Relaxed point defects in V8C7 (P4332)

Each is one defect in a periodic cell, named by the atoms that it adds and removes. Nearby atoms may have rearranged, and its site needn't be the most stable one. Unless it was free, the lattice is the bulk crystal's, which may come from another functional.

One interstitial Ni atom (C56NiV64), relaxed in r2SCAN with the lattice free:
121
Lattice="-8.3164 -8.3164 0 0 8.3164 8.3164 16.6312 16.6345 -16.6345" pbc="T T T"
V 9.304 9.533 -13.551
C 9.323 11.445 -13.554
V 7.117 7.256 -13.459
C 7.29 9.363 -13.521
V 11.469 11.476 -13.495
C 11.441 13.528 -13.507
C 13.523 15.562 -13.474
V 7.302 9.335 -11.469
C 9.359 13.561 -11.474
V 11.271 13.558 -11.493
C 3.132 3.142 -11.442
V 9.383 11.421 -11.414
C 11.441 15.604 -11.432
V 13.497 15.767 -11.382
C 13.483 17.68 -11.398
C 15.559 19.797 -11.438
V 7.246 11.5 -9.526
V 3.151 3.341 -9.415
C 3.164 5.244 -9.394
C 5.196 7.286 -9.362
V 7.245 7.255 -9.384
C 7.276 13.514 -9.356
V 11.494 15.46 -9.38
C 9.399 15.637 -9.356
C 13.517 19.755 -9.356
V 5.344 9.387 -9.303
C 7.243 9.401 -9.317
V 9.147 9.422 -9.33
C 9.345 11.449 -9.348
V 9.328 13.502 -9.328
V 9.415 15.624 -7.444
C 1.032 1.046 -7.262
V 1.211 3.107 -7.323
V 5.178 7.31 -7.303
C 5.201 9.369 -7.285
C 9.356 13.524 -7.269
C 11.435 15.608 -7.279
C 9.365 17.68 -7.28
C 11.441 19.722 -7.314
V 13.354 19.706 -7.3
C 13.559 21.798 -7.274
V 3.097 5.242 -7.248
V 7.297 9.195 -7.218
V 7.338 13.687 -7.249
C 7.323 15.598 -7.238
V 11.417 17.626 -7.137
V 13.548 21.783 -5.363
V 1.02 5.038 -5.251
C -1.028 1.046 -5.202
V 0.988 1.213 -5.21
C 1.01 3.126 -5.231
C 3.125 5.209 -5.192
V 3.293 7.225 -5.184
C 5.205 7.246 -5.163
V 5.233 9.391 -5.235
C 5.212 11.448 -5.2
C 7.284 13.52 -5.197
C 11.403 17.64 -5.237
V -1.199 -1.059 -5.144
V 7.23 11.468 -5.031
V 3.065 9.337 -3.334
C 1.046 5.238 -3.155
V 2.958 5.217 -3.176
V -0.995 1.017 -3.147
V 1.073 3.098 -3.091
C 3.125 7.269 -3.132
V 5.186 7.447 -3.071
C 5.179 9.362 -3.092
V 5.158 11.277 -3.1
C 7.25 11.478 -3.119
V 7.45 13.574 -3.144
C 7.28 15.593 -3.125
C 9.355 17.672 -3.135
V 1.065 7.33 -2.954
V -1.046 3.183 -1.206
V -5.167 -5.052 -1.091
C -5.152 -3.153 -1.078
V 3.185 7.067 -1.065
C -3.104 -1.051 -1.046
V -2.896 1.072 -0.979
C -0.993 1.085 -1
V 0.907 1.098 -1.015
C 1.05 3.116 -1.032
C -1.038 5.199 -1.039
V 1.018 5.166 -1.01
C 1.072 7.309 -1.039
Ni 3.125 9.362 -1.039
C 5.219 11.455 -1.039
V 5.262 13.507 -0.871
V 1.093 7.301 0.876
V -7.103 -5.215 0.988
V -3.132 -1.013 1.02
C -3.095 1.053 1.048
C 1.039 5.201 1.047
C 3.125 11.416 1.015
V 5.04 11.395 1.022
C 5.241 13.487 1.041
V -5.218 -3.094 1.075
C -5.198 -1.041 1.058
V -0.995 0.875 1.099
V -0.979 5.37 1.066
C -0.999 7.282 1.077
V 3.1 9.302 1.256
V 5.231 13.467 2.953
V -7.297 -3.278 3.065
V -3.077 1.073 3.101
C -3.105 3.132 3.123
C -1.033 5.204 3.119
V -5.021 -1.092 3.157
C -5.23 1.007 3.16
V 3.154 11.47 3.157
V -1.087 3.152 3.285
V -5.244 1.022 5.059
V -3.164 2.958 5.222
C -5.184 3.122 5.207
V -0.867 5.258 5.172
C -1.029 7.276 5.191
C 1.055 9.355 5.202
V -7.246 -0.981 5.366
V -1.051 7.249 7.25
V -3.054 5.167 7.448
